Relaxed crystal structures

Au3Cd5 (I4/mcm), relaxed in r2SCAN+rVV10:
{"group": "I4/mcm", "cell": {"a": 10.73, "c": 5.384}, "sites": [["Au", "4a", 0, 0, 0.25], ["Au", "8h", 0.1658, 0.6658, 0], ["Cd", "4b", 0, 0.5, 0.25], ["Cd", "16k", 0.079, 0.2253, 0]]}

AuCd (Pmma), relaxed in r2SCAN+rVV10:
{"group": "Pmma", "cell": {"a": 4.767, "b": 3.168, "c": 4.881}, "sites": [["Au", "2f", 0.25, 0.5, 0.8014], ["Cd", "2e", 0.25, 0, 0.2968]]}

CsAu4Cd4 (P4/mmm), relaxed in r2SCAN+rVV10:
{"group": "P4/mmm", "cell": {"a": 4.74, "c": 9.284}, "sites": [["Cs", "1a", 0, 0, 0], ["Au", "2h", 0.5, 0.5, 0.1501], ["Cd", "4i", 0, 0.5, 0.3218], ["Au", "1b", 0, 0, 0.5], ["Au", "1d", 0.5, 0.5, 0.5]]}

KAu2Cd3Sb (P4/nmm), relaxed in r2SCAN+rVV10:
{"group": "P4/nmm", "origin": 2, "cell": {"a": 4.594, "c": 15.77}, "sites": [["Cd", "2a", 0.75, 0.25, 0], ["Cd", "4f", 0.75, 0.25, 0.2261], ["Au", "2c", 0.25, 0.25, 0.1041], ["Au", "2c", 0.25, 0.25, 0.8797], ["Sb", "2c", 0.25, 0.25, 0.3448], ["K", "2c", 0.25, 0.25, 0.5829]]}

Sr2Au5Cd6O2 (I4/mmm), relaxed in r2SCAN+rVV10:
{"group": "I4/mmm", "cell": {"a": 3.536, "c": 44.321}, "sites": [["Au", "2a", 0, 0, 0], ["Au", "4e", 0, 0, 0.0691], ["Au", "4e", 0, 0, 0.1385], ["Cd", "4e", 0, 0, 0.4662], ["Cd", "4e", 0, 0, 0.3987], ["Cd", "4e", 0, 0, 0.3325], ["O", "4e", 0, 0, 0.2775], ["Sr", "4e", 0, 0, 0.2201]]}

Sr2Au6Cd5O2 (I4/mmm), no spin, relaxed in r2SCAN+rVV10:
{"group": "I4/mmm", "cell": {"a": 3.554, "c": 43.47}, "sites": [["Cd", "2a", 0, 0, 0], ["Cd", "4e", 0, 0, 0.0686], ["Cd", "4e", 0, 0, 0.1379], ["Au", "4e", 0, 0, 0.4657], ["Au", "4e", 0, 0, 0.3979], ["Au", "4e", 0, 0, 0.3323], ["O", "4e", 0, 0, 0.277], ["Sr", "4e", 0, 0, 0.2192]]}

KAu5Cd4 (P4/mmm), relaxed in r2SCAN:
{"group": "P4/mmm", "cell": {"a": 3.538, "c": 16.799}, "sites": [["K", "1a", 0, 0, 0], ["Au", "2h", 0.5, 0.5, 0.1455], ["Cd", "2g", 0, 0, 0.224], ["Au", "2h", 0.5, 0.5, 0.3228], ["Cd", "2g", 0, 0, 0.4089], ["Au", "1d", 0.5, 0.5, 0.5]]}

Au6Cd7F2 (Immm), relaxed in r2SCAN+rVV10:
{"group": "Immm", "cell": {"a": 3.609, "b": 3.442, "c": 42.314}, "sites": [["Cd", "2a", 0, 0, 0], ["Cd", "4i", 0, 0, 0.0711], ["Cd", "4i", 0, 0, 0.1429], ["Cd", "4i", 0, 0, 0.2154], ["Au", "4i", 0, 0, 0.4644], ["Au", "4i", 0, 0, 0.3937], ["Au", "4i", 0, 0, 0.3234], ["F", "4j", 0.5, 0, 0.2486]]}

NaAu5Cd4 (P4/mmm), relaxed in r2SCAN+rVV10:
{"group": "P4/mmm", "cell": {"a": 3.284, "c": 17.473}, "sites": [["Na", "1a", 0, 0, 0], ["Au", "2h", 0.5, 0.5, 0.1108], ["Cd", "2g", 0, 0, 0.2055], ["Au", "2h", 0.5, 0.5, 0.3042], ["Cd", "2g", 0, 0, 0.4024], ["Au", "1d", 0.5, 0.5, 0.5]]}

Ta2Au7Cd6 (I4/mmm), no spin, relaxed in r2SCAN+rVV10:
{"group": "I4/mmm", "cell": {"a": 3.355, "c": 48.854}, "sites": [["Au", "2a", 0, 0, 0], ["Au", "4e", 0, 0, 0.067], ["Au", "4e", 0, 0, 0.134], ["Au", "4e", 0, 0, 0.2025], ["Cd", "4e", 0, 0, 0.4665], ["Cd", "4e", 0, 0, 0.3994], ["Cd", "4e", 0, 0, 0.3319], ["Ta", "4e", 0, 0, 0.2651]]}

RhAu3Cd4 (P4/mmm), relaxed in LDA:
{"group": "P4/mmm", "cell": {"a": 3.215, "c": 26.408}, "sites": [["Cd", "1a", 0, 0, 0], ["Rh", "2h", 0.5, 0.5, 0.0577], ["Cd", "2g", 0, 0, 0.1141], ["Au", "2h", 0.5, 0.5, 0.177], ["Cd", "2g", 0, 0, 0.242], ["Au", "2h", 0.5, 0.5, 0.3069], ["Cd", "2g", 0, 0, 0.3713], ["Au", "2h", 0.5, 0.5, 0.4357], ["Cd", "1b", 0, 0, 0.5]]}

Au5Cd8O2 (I4/mmm), relaxed in r2SCAN:
{"group": "I4/mmm", "cell": {"a": 3.389, "c": 46.122}, "sites": [["Au", "2a", 0, 0, 0], ["Au", "4e", 0, 0, 0.0711], ["Au", "4e", 0, 0, 0.1426], ["Cd", "4e", 0, 0, 0.4644], ["Cd", "4e", 0, 0, 0.394], ["Cd", "4e", 0, 0, 0.3253], ["O", "4e", 0, 0, 0.2745], ["Cd", "4e", 0, 0, 0.2241]]}

Ta3Au7Cd6 (P4/mmm), no spin, relaxed in r2SCAN+rVV10:
{"group": "P4/mmm", "cell": {"a": 3.322, "c": 26.48}, "sites": [["Ta", "1a", 0, 0, 0], ["Ta", "2h", 0.5, 0.5, 0.058], ["Au", "2g", 0, 0, 0.1186], ["Cd", "2h", 0.5, 0.5, 0.1833], ["Au", "2g", 0, 0, 0.2478], ["Cd", "2h", 0.5, 0.5, 0.3106], ["Au", "2g", 0, 0, 0.3739], ["Cd", "2h", 0.5, 0.5, 0.437], ["Au", "1b", 0, 0, 0.5]]}

Ta3Au7Cd6 (P4/mmm), relaxed in LDA:
{"group": "P4/mmm", "cell": {"a": 3.275, "c": 26.157}, "sites": [["Ta", "1a", 0, 0, 0], ["Ta", "2h", 0.5, 0.5, 0.0582], ["Au", "2g", 0, 0, 0.1195], ["Cd", "2h", 0.5, 0.5, 0.1843], ["Au", "2g", 0, 0, 0.2485], ["Cd", "2h", 0.5, 0.5, 0.311], ["Au", "2g", 0, 0, 0.3741], ["Cd", "2h", 0.5, 0.5, 0.4371], ["Au", "1b", 0, 0, 0.5]]}

Ta3Au7Cd6 (P4/mmm), relaxed in r2SCAN+rVV10:
{"group": "P4/mmm", "cell": {"a": 3.322, "c": 26.48}, "sites": [["Ta", "1a", 0, 0, 0], ["Ta", "2h", 0.5, 0.5, 0.058], ["Au", "2g", 0, 0, 0.1186], ["Cd", "2h", 0.5, 0.5, 0.1833], ["Au", "2g", 0, 0, 0.2478], ["Cd", "2h", 0.5, 0.5, 0.3106], ["Au", "2g", 0, 0, 0.3739], ["Cd", "2h", 0.5, 0.5, 0.437], ["Au", "1b", 0, 0, 0.5]]}
